Relaxed structures from a DFT study of Nb on Cu's site in Cu (Fm-3m)

They can include metastable forms and reference structures, such as a clean host or a free molecule. Learned potentials proposed many of the starting structures, and made any amorphous part.

A periodic cell (Cu215Nb), relaxed in r2SCAN:
216
Lattice="0 10.7276 10.7276 10.7276 0 10.7276 10.7276 10.7276 0" pbc="T T T"
Nb 0 0 0
Cu 1.836 1.836 0
Cu 3.597 3.597 0
Cu 5.364 5.364 0
Cu 7.13 7.13 0
Cu 8.892 8.892 0
Cu 1.836 0 1.836
Cu 0 1.836 1.836
Cu 3.591 1.799 1.799
Cu 1.799 3.591 1.799
Cu 5.368 3.579 1.791
Cu 3.579 5.368 1.791
Cu 7.149 5.359 1.791
Cu 5.359 7.149 1.791
Cu 8.929 7.136 1.799
Cu 7.136 8.929 1.799
Cu 10.728 8.892 1.836
Cu 8.892 10.728 1.836
Cu 3.597 0 3.597
Cu 1.799 1.799 3.591
Cu 5.368 1.791 3.579
Cu 0 3.597 3.597
Cu 3.582 3.582 3.582
Cu 7.152 3.575 3.575
Cu 1.791 5.368 3.579
Cu 5.364 5.364 3.578
Cu 8.937 5.359 3.579
Cu 7.146 7.146 3.582
Cu 10.728 7.13 3.597
Cu 3.575 7.152 3.575
Cu 5.359 8.937 3.579
Cu 8.929 8.929 3.591
Cu 7.13 10.728 3.597
Cu 10.728 10.728 3.569
Cu 5.364 0 5.364
Cu 3.579 1.791 5.368
Cu 7.149 1.791 5.359
Cu 1.791 3.579 5.368
Cu 5.364 3.578 5.364
Cu 8.937 3.579 5.359
Cu 0 5.364 5.364
Cu 3.578 5.364 5.364
Cu 7.15 5.364 5.364
Cu 10.728 5.364 5.364
Cu 1.791 7.149 5.359
Cu 5.364 7.15 5.364
Cu 8.937 7.149 5.368
Cu 12.518 7.149 5.368
Cu 3.579 8.937 5.359
Cu 7.149 8.937 5.368
Cu 10.728 8.94 5.363
Cu 14.306 8.937 5.368
Cu 5.364 10.728 5.364
Cu 8.94 10.728 5.363
Cu 12.515 10.728 5.363
Cu 7.149 12.518 5.368
Cu 10.728 12.515 5.363
Cu 8.937 14.306 5.368
Cu 7.13 0 7.13
Cu 5.359 1.791 7.149
Cu 8.929 1.799 7.136
Cu 7.146 3.582 7.146
Cu 10.728 3.597 7.13
Cu 1.791 5.359 7.149
Cu 5.364 5.364 7.15
Cu 8.937 5.368 7.149
Cu 12.518 5.368 7.149
Cu 0 7.13 7.13
Cu 3.582 7.146 7.146
Cu 1.799 8.929 7.136
Cu 5.368 8.937 7.149
Cu 16.087 8.937 7.149
Cu 3.597 10.728 7.13
Cu 10.728 10.728 7.149
Cu 5.368 12.518 7.149
Cu 8.937 16.087 7.149
Cu 3.575 3.575 7.152
Cu 7.152 7.152 7.152
Cu 10.728 7.153 7.153
Cu 14.303 7.152 7.152
Cu 8.941 8.941 7.153
Cu 12.514 8.941 7.153
Cu 7.153 10.728 7.153
Cu 14.303 10.728 7.153
Cu 8.941 12.514 7.153
Cu 12.514 12.514 7.153
Cu 7.152 14.303 7.152
Cu 10.728 14.303 7.153
Cu 8.892 0 8.892
Cu 7.136 1.799 8.929
Cu 10.728 1.836 8.892
Cu 5.359 3.579 8.937
Cu 8.929 3.591 8.929
Cu 3.579 5.359 8.937
Cu 7.149 5.368 8.937
Cu 10.728 5.363 8.94
Cu 14.306 5.368 8.937
Cu 1.799 7.136 8.929
Cu 5.368 7.149 8.937
Cu 16.087 7.149 8.937
Cu 8.941 7.153 8.941
Cu 12.514 7.153 8.941
Cu 0 8.892 8.892
Cu 3.591 8.929 8.929
Cu 7.153 8.941 8.941
Cu 10.728 8.94 8.94
Cu 14.302 8.941 8.941
Cu 1.836 10.728 8.892
Cu 5.363 10.728 8.94
Cu 8.94 10.728 8.94
Cu 12.515 10.728 8.94
Cu 16.093 10.728 8.94
Cu 7.153 12.514 8.941
Cu 10.728 12.515 8.94
Cu 14.302 12.514 8.941
Cu 5.368 14.306 8.937
Cu 8.941 14.302 8.941
Cu 12.514 14.302 8.941
Cu 7.149 16.087 8.937
Cu 10.728 16.093 8.94
Cu 8.892 1.836 10.728
Cu 7.13 3.597 10.728
Cu 10.728 3.569 10.728
Cu 5.364 5.364 10.728
Cu 8.94 5.363 10.728
Cu 12.515 5.363 10.728
Cu 3.597 7.13 10.728
Cu 10.728 7.149 10.728
Cu 7.153 7.153 10.728
Cu 14.303 7.153 10.728
Cu 1.836 8.892 10.728
Cu 5.363 8.94 10.728
Cu 8.94 8.94 10.728
Cu 12.515 8.94 10.728
Cu 16.093 8.94 10.728
Cu 3.569 10.728 10.728
Cu 7.149 10.728 10.728
Cu 10.728 10.728 10.728
Cu 14.306 10.728 10.728
Cu 17.886 10.728 10.728
Cu 5.363 12.515 10.728
Cu 8.94 12.515 10.728
Cu 12.515 12.515 10.728
Cu 16.093 12.515 10.728
Cu 7.153 14.303 10.728
Cu 10.728 14.306 10.728
Cu 14.303 14.303 10.728
Cu 8.94 16.093 10.728
Cu 12.515 16.093 10.728
Cu 10.728 17.886 10.728
Cu 7.149 5.368 12.518
Cu 10.728 5.363 12.515
Cu 5.368 7.149 12.518
Cu 8.941 7.153 12.514
Cu 12.514 7.153 12.514
Cu 7.153 8.941 12.514
Cu 10.728 8.94 12.515
Cu 14.302 8.941 12.514
Cu 5.363 10.728 12.515
Cu 8.94 10.728 12.515
Cu 12.515 10.728 12.515
Cu 16.093 10.728 12.515
Cu 7.153 12.514 12.514
Cu 10.728 12.515 12.515
Cu 14.302 12.514 12.514
Cu 17.864 12.526 12.526
Cu 8.941 14.302 12.514
Cu 12.514 14.302 12.514
Cu 16.087 14.306 12.518
Cu 19.657 14.319 12.526
Cu 10.728 16.093 12.515
Cu 14.306 16.087 12.518
Cu 12.526 17.864 12.526
Cu 14.319 19.657 12.526
Cu 8.937 5.368 14.306
Cu 7.152 7.152 14.303
Cu 10.728 7.153 14.303
Cu 5.368 8.937 14.306
Cu 8.941 8.941 14.302
Cu 12.514 8.941 14.302
Cu 7.153 10.728 14.303
Cu 10.728 10.728 14.306
Cu 14.303 10.728 14.303
Cu 8.941 12.514 14.302
Cu 12.514 12.514 14.302
Cu 16.087 12.518 14.306
Cu 19.657 12.526 14.319
Cu 10.728 14.303 14.303
Cu 14.303 14.303 14.303
Cu 17.874 14.309 14.309
Cu 12.518 16.087 14.306
Cu 16.091 16.091 14.306
Cu 14.309 17.874 14.309
Cu 12.526 19.657 14.319
Cu 8.937 7.149 16.087
Cu 7.149 8.937 16.087
Cu 10.728 8.94 16.093
Cu 8.94 10.728 16.093
Cu 12.515 10.728 16.093
Cu 10.728 12.515 16.093
Cu 14.306 12.518 16.087
Cu 12.518 14.306 16.087
Cu 16.091 14.306 16.091
Cu 14.306 16.091 16.091
Cu 17.877 16.091 16.091
Cu 16.091 17.877 16.091
Cu 10.728 10.728 17.886
Cu 12.526 12.526 17.864
Cu 14.309 14.309 17.874
Cu 16.091 16.091 17.877
Cu 17.874 17.874 17.874
Cu 19.657 19.657 17.864
Cu 14.319 12.526 19.657
Cu 12.526 14.319 19.657
Cu 19.657 17.864 19.657
Cu 17.864 19.657 19.657
